Relaxed structures from a DFT study of PF3 adsorbed on Si-terminated PtSi(011) (axes b < a < c)

They can include metastable forms and reference structures, such as a clean host or a free molecule. Learned potentials proposed many of the starting structures, and made any amorphous part.

A slab (F3PPt48Si48), relaxed in rev-vdW-DF2 with the first 48 atoms held:
100
Lattice="13.2958 0 0 -5.9615 11.8844 0 0 0 25" pbc="T T F"
Si 6.135 1.099 6
Si 12.101 1.52 6
Si 1.321 4.07 6
Si 7.286 4.491 6
Si -3.494 7.041 6
Si 2.472 7.462 6
Si 4.988 10.012 6
Si -2.342 10.433 6
Pt 3.877 0.831 6.859
Pt 8.06 2.352 6.859
Pt -0.938 3.802 6.859
Pt 3.245 5.323 6.859
Pt 7.544 6.773 6.859
Pt -1.569 8.294 6.859
Pt 2.729 9.744 6.859
Pt 6.912 11.265 6.859
Pt 10.164 0.376 7.21
Pt 1.167 1.826 7.21
Pt 5.35 3.347 7.21
Pt 9.648 4.797 7.21
Pt 0.535 6.318 7.21
Pt 4.834 7.768 7.21
Pt -4.279 9.289 7.21
Pt 0.019 10.739 7.21
Si 7.906 0.108 8.069
Si 10.422 2.658 8.069
Si 3.091 3.079 8.069
Si 5.607 5.629 8.069
Si -1.723 6.051 8.069
Si 0.793 8.601 8.069
Si 6.758 9.022 8.069
Si -4.021 11.572 8.069
Si 4.608 0.151 9.099
Si 7.124 2.701 9.099
Si -0.206 3.122 9.099
Si 2.31 5.672 9.099
Si 8.275 6.093 9.099
Si -2.505 8.643 9.099
Si 3.461 9.065 9.099
Si 5.977 11.615 9.099
Pt 0.567 0.984 9.958
Pt 4.866 2.433 9.958
Pt 9.049 3.955 9.958
Pt 0.051 5.405 9.958
Pt 4.234 6.926 9.958
Pt 8.533 8.376 9.958
Pt -0.58 9.897 9.958
Pt 3.719 11.347 9.958
Pt 6.943 0.473 10.273
Pt 11.174 1.968 10.281
Pt 2.142 3.445 10.268
Pt 6.364 4.939 10.266
Pt -2.677 6.413 10.261
Pt 1.545 7.908 10.258
Pt 5.809 9.379 10.26
Pt -3.263 10.884 10.265
Si 2.846 1.3 11.124
Si 8.924 1.67 11.102
Si -1.966 4.275 11.127
Si 4.134 4.609 11.12
Si 6.516 7.24 11.124
Si -0.689 7.584 11.121
Si 1.692 10.205 11.096
Si 7.803 10.55 11.123
Si -0.414 1.225 12.282
Si 5.54 1.647 12.275
Si 8.058 4.219 12.287
Si 0.726 4.616 12.291
Si 3.254 7.158 12.283
Si 9.211 7.594 12.294
Si -1.567 10.132 12.296
Si 4.432 10.536 12.264
Pt 10.553 0.978 13.047
Pt 1.56 2.429 13.047
Pt 5.732 3.954 13.05
Pt 10.043 5.41 13.045
Pt 0.929 6.925 13.03
Pt 5.219 8.368 13.063
Pt -3.892 9.902 13.05
Pt 0.389 11.342 13.088
Pt 3.596 0.433 13.204
Pt 7.843 1.951 13.217
Pt -1.224 3.392 13.202
Pt 3.032 4.87 13.2
Pt 7.249 6.377 13.207
Pt -1.778 7.842 13.207
Pt 2.434 9.336 13.199
Pt 6.709 10.818 13.213
Si 2.663 11.657 13.928
Si 1.316 0.181 14.169
Si 3.831 2.722 14.173
Si 9.795 3.165 14.166
Si -0.979 5.692 14.181
Si 4.969 6.106 14.175
Si 7.504 8.662 14.174
Si 0.156 9.066 14.179
P 3.301 11.369 16.092
F 4.569 10.514 16.392
F 9.58 0.765 16.927
F 2.262 10.673 17.029

A slab (F3PPt48Si48), relaxed in rev-vdW-DF2 with the first 48 atoms held:
100
Lattice="13.2958 0 0 -5.9615 11.8844 0 0 0 25" pbc="T T F"
Si 6.135 1.099 6
Si 12.101 1.52 6
Si 1.321 4.07 6
Si 7.286 4.491 6
Si -3.494 7.041 6
Si 2.472 7.462 6
Si 4.988 10.012 6
Si -2.342 10.433 6
Pt 3.877 0.831 6.859
Pt 8.06 2.352 6.859
Pt -0.938 3.802 6.859
Pt 3.245 5.323 6.859
Pt 7.544 6.773 6.859
Pt -1.569 8.294 6.859
Pt 2.729 9.744 6.859
Pt 6.912 11.265 6.859
Pt 10.164 0.376 7.21
Pt 1.167 1.826 7.21
Pt 5.35 3.347 7.21
Pt 9.648 4.797 7.21
Pt 0.535 6.318 7.21
Pt 4.834 7.768 7.21
Pt -4.279 9.289 7.21
Pt 0.019 10.739 7.21
Si 7.906 0.108 8.069
Si 10.422 2.658 8.069
Si 3.091 3.079 8.069
Si 5.607 5.629 8.069
Si -1.723 6.051 8.069
Si 0.793 8.601 8.069
Si 6.758 9.022 8.069
Si -4.021 11.572 8.069
Si 4.608 0.151 9.099
Si 7.124 2.701 9.099
Si -0.206 3.122 9.099
Si 2.31 5.672 9.099
Si 8.275 6.093 9.099
Si -2.505 8.643 9.099
Si 3.461 9.065 9.099
Si 5.977 11.615 9.099
Pt 0.567 0.984 9.958
Pt 4.866 2.433 9.958
Pt 9.049 3.955 9.958
Pt 0.051 5.405 9.958
Pt 4.234 6.926 9.958
Pt 8.533 8.376 9.958
Pt -0.58 9.897 9.958
Pt 3.719 11.347 9.958
Pt 11.182 1.97 10.247
Pt 6.96 0.472 10.262
Pt 2.14 3.449 10.27
Pt 6.362 4.939 10.25
Pt -2.669 6.418 10.267
Pt 1.55 7.909 10.264
Pt 5.81 9.39 10.271
Pt -3.292 10.888 10.273
Si 2.849 1.302 11.107
Si 8.946 1.647 11.11
Si -1.959 4.268 11.116
Si 4.136 4.608 11.127
Si 6.533 7.239 11.107
Si -0.674 7.579 11.124
Si 1.704 10.209 11.117
Si 7.763 10.57 11.227
Si -0.399 1.207 12.307
Si 5.561 1.665 12.274
Si 8.075 4.189 12.286
Si 0.739 4.612 12.293
Si 3.247 7.162 12.295
Si 9.24 7.585 12.258
Si -1.563 10.13 12.277
Si 4.43 10.524 12.27
Pt 10.553 0.972 12.967
Pt 1.584 2.424 13.038
Pt 5.743 3.968 13.035
Pt 10.059 5.396 13.041
Pt 0.922 6.922 13.046
Pt 5.258 8.345 13
Pt 0.418 11.347 13.03
Pt -3.891 9.901 13.067
Pt 3.644 0.424 13.164
Pt 7.85 1.91 13.199
Pt -1.217 3.387 13.189
Pt 3.041 4.873 13.212
Pt 7.287 6.352 13.18
Pt -1.771 7.851 13.207
Pt 2.451 9.33 13.19
Pt 6.724 10.825 13.496
Si 2.672 11.633 14.111
Si 1.476 0.248 14.233
Si 3.859 2.727 14.19
Si 9.802 3.139 14.156
Si -0.979 5.685 14.167
Si 4.995 6.12 14.157
Si 7.642 8.544 14.195
Si 0.176 9.094 14.164
P 6.095 11.069 15.688
F 4.83 10.313 16.233
F 11.764 0.615 16.265
F 7.121 10.593 16.783

A slab (F3PPt48Si48), relaxed in rev-vdW-DF2 with the first 48 atoms held:
100
Lattice="13.2958 0 0 -5.9615 11.8844 0 0 0 25" pbc="T T F"
Si 6.135 1.099 6
Si 12.101 1.52 6
Si 1.321 4.07 6
Si 7.286 4.491 6
Si -3.494 7.041 6
Si 2.472 7.462 6
Si 4.988 10.012 6
Si -2.342 10.433 6
Pt 3.877 0.831 6.859
Pt 8.06 2.352 6.859
Pt -0.938 3.802 6.859
Pt 3.245 5.323 6.859
Pt 7.544 6.773 6.859
Pt -1.569 8.294 6.859
Pt 2.729 9.744 6.859
Pt 6.912 11.265 6.859
Pt 10.164 0.376 7.21
Pt 1.167 1.826 7.21
Pt 5.35 3.347 7.21
Pt 9.648 4.797 7.21
Pt 0.535 6.318 7.21
Pt 4.834 7.768 7.21
Pt -4.279 9.289 7.21
Pt 0.019 10.739 7.21
Si 7.906 0.108 8.069
Si 10.422 2.658 8.069
Si 3.091 3.079 8.069
Si 5.607 5.629 8.069
Si -1.723 6.051 8.069
Si 0.793 8.601 8.069
Si 6.758 9.022 8.069
Si -4.021 11.572 8.069
Si 4.608 0.151 9.099
Si 7.124 2.701 9.099
Si -0.206 3.122 9.099
Si 2.31 5.672 9.099
Si 8.275 6.093 9.099
Si -2.505 8.643 9.099
Si 3.461 9.065 9.099
Si 5.977 11.615 9.099
Pt 0.567 0.984 9.958
Pt 4.866 2.433 9.958
Pt 9.049 3.955 9.958
Pt 0.051 5.405 9.958
Pt 4.234 6.926 9.958
Pt 8.533 8.376 9.958
Pt -0.58 9.897 9.958
Pt 3.719 11.347 9.958
Pt 6.943 0.473 10.272
Pt 11.174 1.967 10.281
Pt 2.142 3.445 10.268
Pt 6.364 4.939 10.266
Pt -2.676 6.413 10.261
Pt 1.545 7.907 10.258
Pt 5.809 9.379 10.259
Pt -3.263 10.884 10.265
Si 2.846 1.3 11.123
Si 8.924 1.67 11.102
Si -1.967 4.275 11.128
Si 4.134 4.609 11.12
Si 6.516 7.24 11.124
Si -0.689 7.584 11.121
Si 1.692 10.205 11.096
Si 7.803 10.55 11.123
Si -0.414 1.224 12.282
Si 5.54 1.647 12.275
Si 8.058 4.219 12.287
Si 0.726 4.616 12.291
Si 3.254 7.159 12.284
Si 9.211 7.594 12.293
Si -1.567 10.132 12.296
Si 4.433 10.536 12.264
Pt 10.552 0.977 13.047
Pt 1.559 2.43 13.047
Pt 5.732 3.954 13.05
Pt 10.043 5.41 13.045
Pt 0.929 6.925 13.03
Pt -3.892 9.902 13.05
Pt 5.219 8.368 13.064
Pt 0.389 11.343 13.088
Pt 3.595 0.433 13.204
Pt 7.843 1.951 13.217
Pt -1.225 3.391 13.202
Pt 3.031 4.87 13.2
Pt 7.249 6.377 13.207
Pt -1.778 7.843 13.207
Pt 2.434 9.336 13.198
Pt 6.71 10.818 13.214
Si 2.663 11.657 13.928
Si 1.317 0.181 14.169
Si 3.83 2.722 14.173
Si 9.794 3.165 14.166
Si -0.979 5.692 14.181
Si 4.97 6.106 14.175
Si 7.505 8.661 14.174
Si 0.156 9.067 14.179
P 3.296 11.369 16.095
F 4.562 10.51 16.396
F 9.578 0.765 16.928
F 2.254 10.676 17.029

A slab (F3PPt48Si48), relaxed in rev-vdW-DF2 with the first 48 atoms held:
100
Lattice="13.2958 0 0 -5.9615 11.8844 0 0 0 25" pbc="T T F"
Si 6.135 1.099 6
Si 12.101 1.52 6
Si 1.321 4.07 6
Si 7.286 4.491 6
Si -3.494 7.041 6
Si 2.472 7.462 6
Si 4.988 10.012 6
Si -2.342 10.433 6
Pt 3.877 0.831 6.859
Pt 8.06 2.352 6.859
Pt -0.938 3.802 6.859
Pt 3.245 5.323 6.859
Pt 7.544 6.773 6.859
Pt -1.569 8.294 6.859
Pt 2.729 9.744 6.859
Pt 6.912 11.265 6.859
Pt 10.164 0.376 7.21
Pt 1.167 1.826 7.21
Pt 5.35 3.347 7.21
Pt 9.648 4.797 7.21
Pt 0.535 6.318 7.21
Pt 4.834 7.768 7.21
Pt -4.279 9.289 7.21
Pt 0.019 10.739 7.21
Si 7.906 0.108 8.069
Si 10.422 2.658 8.069
Si 3.091 3.079 8.069
Si 5.607 5.629 8.069
Si -1.723 6.051 8.069
Si 0.793 8.601 8.069
Si 6.758 9.022 8.069
Si -4.021 11.572 8.069
Si 4.608 0.151 9.099
Si 7.124 2.701 9.099
Si -0.206 3.122 9.099
Si 2.31 5.672 9.099
Si 8.275 6.093 9.099
Si -2.505 8.643 9.099
Si 3.461 9.065 9.099
Si 5.977 11.615 9.099
Pt 0.567 0.984 9.958
Pt 4.866 2.433 9.958
Pt 9.049 3.955 9.958
Pt 0.051 5.405 9.958
Pt 4.234 6.926 9.958
Pt 8.533 8.376 9.958
Pt -0.58 9.897 9.958
Pt 3.719 11.347 9.958
Pt 6.943 0.473 10.273
Pt 11.174 1.968 10.281
Pt 2.142 3.445 10.268
Pt 6.364 4.939 10.266
Pt -2.677 6.413 10.261
Pt 1.545 7.908 10.258
Pt 5.809 9.379 10.26
Pt -3.263 10.884 10.265
Si 2.846 1.3 11.124
Si 8.924 1.67 11.102
Si -1.966 4.275 11.127
Si 4.134 4.609 11.12
Si 6.516 7.24 11.124
Si -0.689 7.584 11.121
Si 1.692 10.205 11.097
Si 7.803 10.55 11.123
Si -0.414 1.224 12.281
Si 5.54 1.647 12.275
Si 8.058 4.219 12.287
Si 0.726 4.616 12.291
Si 3.254 7.159 12.284
Si 9.211 7.594 12.294
Si -1.567 10.132 12.296
Si 4.432 10.536 12.264
Pt 10.553 0.978 13.047
Pt 1.56 2.429 13.047
Pt 5.732 3.954 13.05
Pt 10.043 5.409 13.045
Pt 0.929 6.925 13.03
Pt 5.219 8.368 13.063
Pt -3.892 9.902 13.05
Pt 0.389 11.342 13.088
Pt 3.595 0.433 13.204
Pt 7.843 1.951 13.217
Pt -1.224 3.392 13.202
Pt 3.032 4.869 13.2
Pt 7.249 6.377 13.207
Pt -1.778 7.842 13.207
Pt 2.435 9.336 13.2
Pt 6.709 10.818 13.213
Si 2.663 11.657 13.928
Si 1.316 0.181 14.169
Si 3.831 2.722 14.173
Si 9.795 3.165 14.166
Si -0.978 5.692 14.181
Si 4.969 6.106 14.175
Si 7.505 8.662 14.174
Si 0.156 9.066 14.179
P 3.307 11.369 16.091
F 4.574 10.51 16.388
F 9.592 0.764 16.924
F 2.269 10.676 17.031
